Relaxed structures: R3m InSe(0001) on Fm-3m CaS(100)

6 cells of InSe(0001) on 5 of CaS(100), with [1-210] along [011]; the film is strained by −0.1% and −3.8% in the plane and +1.4% along its normal. The learned potential PET-MAD placed the film on the substrate, for up to three pairs of terminations. DFT then relaxed up to 6 Å on each side of the interface, with the rest of the substrate held and the rest of the film rigid, and the same atoms of each slab alone.

The interface (35 Ca, 36 In, 35 S and 36 Se atoms), relaxed in r2SCAN+rVV10:
142
Lattice="4.0193 0 0 0 20.0965 0 0 0 56" pbc="T T F"
S 2.013 2.008 6.564
Ca 0.003 4.017 6.645
S 2.013 6.027 6.564
Ca 0.003 8.036 6.645
S 2.013 10.046 6.564
Ca 0.003 12.055 6.645
S 2.013 14.066 6.564
Ca 0.003 16.074 6.645
S 2.013 18.085 6.564
Ca 0.003 20.094 6.645
S 0.001 -0.001 9.438
Ca 2.012 2.009 9.404
S 0.001 4.019 9.438
Ca 2.012 6.028 9.404
S 0.001 8.038 9.438
Ca 2.012 10.048 9.404
S 0.001 12.057 9.438
Ca 2.012 14.067 9.404
S 0.001 16.076 9.438
Ca 2.012 18.086 9.404
Ca 0 0 12.261
S 2.01 2.01 12.261
Ca 0 4.019 12.261
S 2.01 6.029 12.261
Ca 0 8.039 12.261
S 2.01 10.048 12.261
Ca 0 12.058 12.261
S 2.01 14.068 12.261
Ca 0 16.077 12.261
S 2.01 18.087 12.261
S 0 0 15.103
Ca 2.01 2.01 15.103
S 0 4.019 15.103
Ca 2.01 6.029 15.103
S 0 8.039 15.103
Ca 2.01 10.048 15.103
S 0 12.058 15.103
Ca 2.01 14.068 15.103
S 0 16.077 15.103
Ca 2.01 18.087 15.103
Ca 0 0 17.945
S 2.01 2.01 17.945
Ca 0 4.019 17.945
S 2.01 6.029 17.945
Ca 0 8.039 17.945
S 2.01 10.048 17.945
Ca 0 12.058 17.945
S 2.01 14.068 17.945
Ca 0 16.077 17.945
S 2.01 18.087 17.945
S 4.018 0.005 20.774
Ca 2.011 2.017 20.789
S 0 4.026 20.776
Ca 2.008 6.034 20.793
S 4.017 8.04 20.776
Ca 2.008 10.044 20.794
S 0 12.053 20.776
Ca 2.011 14.061 20.79
S 4.018 16.073 20.774
Ca 2.006 18.087 20.785
Ca 0.001 0.012 23.559
S 2.03 2.026 23.622
Ca 4.013 4.036 23.568
S 1.998 6.04 23.633
Ca 0.002 8.04 23.574
S 2.001 10.039 23.636
Ca 4.013 12.043 23.569
S 2.028 14.053 23.626
Ca 0.002 16.067 23.56
S 1.983 18.088 23.608
Se 0.885 1.344 26.929
Se 2.948 4.688 26.907
Se 0.893 8.077 26.895
Se 2.948 11.475 26.908
Se 0.884 14.833 26.933
Se 2.954 18.141 26.957
In 2.907 2.423 28.239
In 0.926 5.795 28.208
In 2.915 9.188 28.201
In 0.926 12.558 28.235
In 2.906 15.883 28.271
In 0.933 19.195 28.281
In 2.918 2.463 31.02
In 0.917 5.815 31.011
In 2.919 9.171 31.009
In 0.917 12.525 31.021
In 2.918 15.87 31.034
In 0.917 19.215 31.037
Se 0.913 1.389 32.331
Se 2.923 4.739 32.331
Se 0.913 8.088 32.331
Se 2.923 11.437 32.331
Se 0.913 14.787 32.331
Se 2.923 18.136 32.331
Se 2.921 0.283 35.475
Se 0.911 3.632 35.475
Se 2.921 6.982 35.475
Se 0.911 10.331 35.475
Se 2.921 13.68 35.475
Se 0.911 17.03 35.475
In 0.911 1.365 36.787
In 2.921 4.715 36.787
In 0.911 8.064 36.787
In 2.921 11.414 36.787
In 0.911 14.763 36.787
In 2.921 18.112 36.787
In 0.913 1.355 39.572
In 2.923 4.705 39.572
In 0.913 8.054 39.572
In 2.923 11.403 39.572
In 0.913 14.753 39.572
In 2.923 18.102 39.572
Se 2.923 0.273 40.884
Se 0.913 3.622 40.884
Se 2.923 6.971 40.884
Se 0.913 10.321 40.884
Se 2.923 13.67 40.884
Se 0.913 17.02 40.884
Se 2.921 2.516 44.028
Se 0.911 5.865 44.028
Se 2.921 9.214 44.028
Se 0.911 12.564 44.028
Se 2.921 15.913 44.028
Se 0.911 19.263 44.028
In 2.921 0.249 45.34
In 0.911 3.598 45.34
In 2.921 6.948 45.34
In 0.911 10.297 45.34
In 2.921 13.646 45.34
In 0.911 16.996 45.34
In 2.93 0.248 48.129
In 0.92 3.598 48.129
In 2.93 6.947 48.129
In 0.92 10.296 48.129
In 2.93 13.646 48.129
In 0.92 16.995 48.129
Se 2.93 2.515 49.441
Se 0.92 5.865 49.441
Se 2.93 9.214 49.441
Se 0.92 12.564 49.441
Se 2.93 15.913 49.441
Se 0.92 19.262 49.441

The strained slab of R3m InSe(0001) alone (36 In and 36 Se atoms), relaxed in r2SCAN+rVV10:
72
Lattice="4.0193 0 0 0 20.0965 0 0 0 35.84" pbc="T T F"
Se 0.914 1.391 6.661
Se 2.925 4.741 6.662
Se 0.914 8.089 6.661
Se 2.924 11.44 6.662
Se 0.915 14.791 6.662
Se 2.923 18.138 6.662
In 2.924 2.472 7.974
In 0.915 5.822 7.976
In 2.924 9.171 7.975
In 0.915 12.523 7.975
In 2.924 15.872 7.975
In 0.913 19.22 7.974
In 2.915 2.477 10.759
In 0.906 5.825 10.759
In 2.915 9.175 10.759
In 0.905 12.524 10.759
In 2.915 15.875 10.759
In 0.905 19.223 10.759
Se 0.905 1.395 12.068
Se 2.915 4.744 12.068
Se 0.905 8.094 12.068
Se 2.915 11.443 12.068
Se 0.905 14.793 12.068
Se 2.915 18.142 12.068
Se 2.913 0.289 15.213
Se 0.904 3.638 15.213
Se 2.913 6.987 15.213
Se 0.904 10.337 15.213
Se 2.913 13.686 15.213
Se 0.904 17.036 15.213
In 0.903 1.371 16.525
In 2.913 4.721 16.525
In 0.903 8.07 16.525
In 2.913 11.419 16.525
In 0.903 14.769 16.525
In 2.913 18.118 16.525
In 0.906 1.361 19.309
In 2.915 4.71 19.309
In 0.906 8.06 19.309
In 2.915 11.409 19.309
In 0.906 14.759 19.309
In 2.915 18.108 19.309
Se 2.915 0.278 20.621
Se 0.905 3.628 20.621
Se 2.915 6.977 20.621
Se 0.905 10.327 20.621
Se 2.915 13.676 20.621
Se 0.905 17.025 20.621
Se 2.913 2.522 23.766
Se 0.904 5.871 23.766
Se 2.913 9.22 23.766
Se 0.904 12.57 23.766
Se 2.913 15.919 23.766
Se 0.904 19.269 23.766
In 2.913 0.255 25.078
In 0.903 3.604 25.078
In 2.913 6.954 25.078
In 0.903 10.303 25.078
In 2.913 13.652 25.078
In 0.903 17.002 25.078
In 2.922 0.254 27.866
In 0.913 3.604 27.866
In 2.922 6.953 27.866
In 0.913 10.302 27.866
In 2.922 13.652 27.866
In 0.913 17.001 27.866
Se 2.922 2.521 29.179
Se 0.912 5.871 29.179
Se 2.922 9.22 29.179
Se 0.912 12.569 29.179
Se 2.922 15.919 29.179
Se 0.912 19.268 29.179
